Relaxed structures: I-4 ZnAl2Se4(100) on Fd-3m Si(100)

1 cell of ZnAl2Se4(100) on 4 of Si(100), with [010] along [001]; the film is strained by +0.1% and −2.0% in the plane and +1.1% along its normal. The learned potential PET-MAD placed the film on the substrate, for up to three pairs of terminations. DFT then relaxed up to 6 Å on each side of the interface, with the rest of the substrate held and the rest of the film rigid, and the same atoms of each slab alone.

The interface (14 Al, 8 H, 28 Se, 68 Si and 7 Zn atoms), relaxed in r2SCAN+rVV10:
125
Lattice="3.8403 3.8403 0 -7.6806 7.6806 0 0 0 57.6" pbc="T T F"
H -1.918 5.5 6.98
H 1.923 5.5 6.98
H -5.758 9.34 6.98
H -1.918 9.34 6.98
H -1.926 3.691 8.13
H 1.915 3.691 8.13
H -5.766 7.531 8.13
H -1.926 7.531 8.13
Si -1.921 2.223 8.354
Si 1.92 2.223 8.354
Si -5.761 6.063 8.354
Si -1.921 6.063 8.354
Si -0.001 1.896 9.645
Si -3.842 5.736 9.645
Si -0.001 5.736 9.645
Si -3.842 9.576 9.645
Si 0 3.818 11.002
Si -3.84 7.658 11.002
Si 0 7.658 11.002
Si -3.84 11.498 11.002
Si -1.921 3.842 12.357
Si 1.92 3.842 12.357
Si -5.761 7.683 12.357
Si -1.921 7.683 12.357
Si -1.92 1.92 13.712
Si 1.92 1.92 13.712
Si -5.76 5.76 13.712
Si -1.92 5.76 13.712
Si 0 1.92 15.07
Si -3.84 5.76 15.07
Si 0 5.76 15.07
Si -3.84 9.601 15.07
Si 0 0 16.428
Si -3.84 3.84 16.428
Si 0 3.84 16.428
Si -3.84 7.681 16.428
Si -1.92 3.84 17.785
Si 1.92 3.84 17.785
Si -5.76 7.681 17.785
Si -1.92 7.681 17.785
Si -1.92 1.92 19.143
Si 1.92 1.92 19.143
Si -5.76 5.76 19.143
Si -1.92 5.76 19.143
Si 0 1.92 20.501
Si -3.84 5.76 20.501
Si 0 5.76 20.501
Si -3.84 9.601 20.501
Si 0 0 21.859
Si -3.84 3.84 21.859
Si 0 3.84 21.859
Si -3.84 7.681 21.859
Si -1.92 3.84 23.216
Si 1.92 3.84 23.216
Si -5.76 7.681 23.216
Si -1.92 7.681 23.216
Si -1.92 1.92 24.574
Si 1.92 1.92 24.574
Si -5.76 5.76 24.574
Si -1.92 5.76 24.574
Si -0.016 1.931 25.909
Si -3.839 5.743 25.903
Si -3.84 9.551 25.945
Si 0.014 5.804 25.974
Si 3.769 3.829 27.222
Si -0.045 3.843 27.278
Si -3.815 7.593 27.31
Si -3.725 3.927 27.359
Si -5.843 7.691 28.546
Si 1.861 3.883 28.595
Si -1.83 7.51 28.639
Si -1.815 3.888 28.847
Si -2.187 9.52 29.741
Si 1.558 1.925 29.864
Si 1.54 5.73 30.053
Si -0.948 5.821 30.15
Se -4.133 9.598 31.119
Se -4.307 5.603 31.246
Zn -0.286 1.623 31.459
Al -0.947 7.166 32.289
Al -4.588 7.641 32.543
Se -6.79 7.823 33.367
Se -2.723 3.566 33.535
Se 0.991 3.718 33.526
Se -2.673 7.624 33.899
Al 1.001 1.89 35.007
Al 1.023 5.53 35.015
Zn -2.807 5.473 35.097
Se -4.677 9.417 36.334
Se -4.873 5.597 36.395
Se -0.912 1.865 36.453
Se -0.836 5.486 36.538
Zn 2.926 3.685 37.824
Al -4.75 7.522 37.81
Al -0.902 7.515 37.817
Se -2.754 3.654 39.148
Se 0.895 3.673 39.201
Se -2.825 7.62 39.23
Se -6.63 7.446 39.29
Al 1.018 1.755 40.619
Zn -2.834 5.605 40.627
Al 1.01 5.602 40.613
Se -0.905 1.859 42.033
Se -4.865 5.593 42.004
Se -4.674 9.414 41.951
Se -0.87 5.526 42.093
Zn 2.926 3.685 43.429
Al -4.75 7.522 43.416
Al -0.902 7.515 43.422
Se -2.754 3.654 44.754
Se 0.895 3.673 44.807
Se -2.825 7.62 44.835
Se -6.642 7.45 44.888
Al 1.022 1.767 46.233
Zn -2.839 5.582 46.219
Al 1.025 5.601 46.216
Se -4.84 5.711 47.597
Se -4.691 9.32 47.56
Se -0.911 1.873 47.656
Se -0.862 5.499 47.718
Al -1.476 7.56 48.69
Zn 3.482 3.619 48.797
Al -4.818 7.55 49.277
Se -2.803 7.425 50.521
Se -6.676 7.645 50.633

The strained slab of I-4 ZnAl2Se4(100) alone (14 Al, 28 Se and 7 Zn atoms), relaxed in r2SCAN+rVV10:
49
Lattice="3.8403 3.8403 0 -7.6806 7.6806 0 0 0 33.6" pbc="T T F"
Se -4.887 9.428 6.796
Se -4.671 5.557 6.904
Al -4.789 7.569 8.151
Zn 2.98 3.11 8.632
Al -0.964 8.073 8.737
Se -2.74 3.616 9.705
Se 0.88 3.666 9.76
Se -2.948 7.588 9.832
Se -6.563 7.45 9.868
Al 0.981 1.74 11.191
Zn -2.802 5.588 11.212
Al 1 5.567 11.2
Se -4.694 9.409 12.524
Se -0.927 1.862 12.62
Se -4.863 5.576 12.568
Se -0.873 5.498 12.682
Zn 2.914 3.675 13.995
Al -4.762 7.512 13.982
Al -0.914 7.505 13.988
Se -2.766 3.643 15.32
Se 0.883 3.662 15.373
Se -2.837 7.609 15.401
Se -6.643 7.435 15.461
Al 1.006 1.744 16.791
Zn -2.846 5.595 16.798
Al 0.998 5.591 16.784
Se -4.686 9.404 18.122
Se -0.917 1.849 18.204
Se -4.877 5.583 18.175
Se -0.882 5.515 18.264
Zn 2.914 3.675 19.601
Al -4.762 7.512 19.587
Al -0.914 7.505 19.593
Se -2.766 3.643 20.925
Se 0.883 3.662 20.978
Se -2.837 7.609 21.007
Se -6.654 7.44 21.06
Al 1.009 1.756 22.404
Zn -2.851 5.571 22.39
Al 1.013 5.59 22.387
Se -4.703 9.309 23.732
Se -0.923 1.863 23.827
Se -4.852 5.7 23.769
Se -0.874 5.488 23.889
Al -1.489 7.55 24.861
Zn 3.47 3.609 24.968
Al -4.83 7.54 25.448
Se -2.815 7.414 26.692
Se -6.688 7.634 26.804
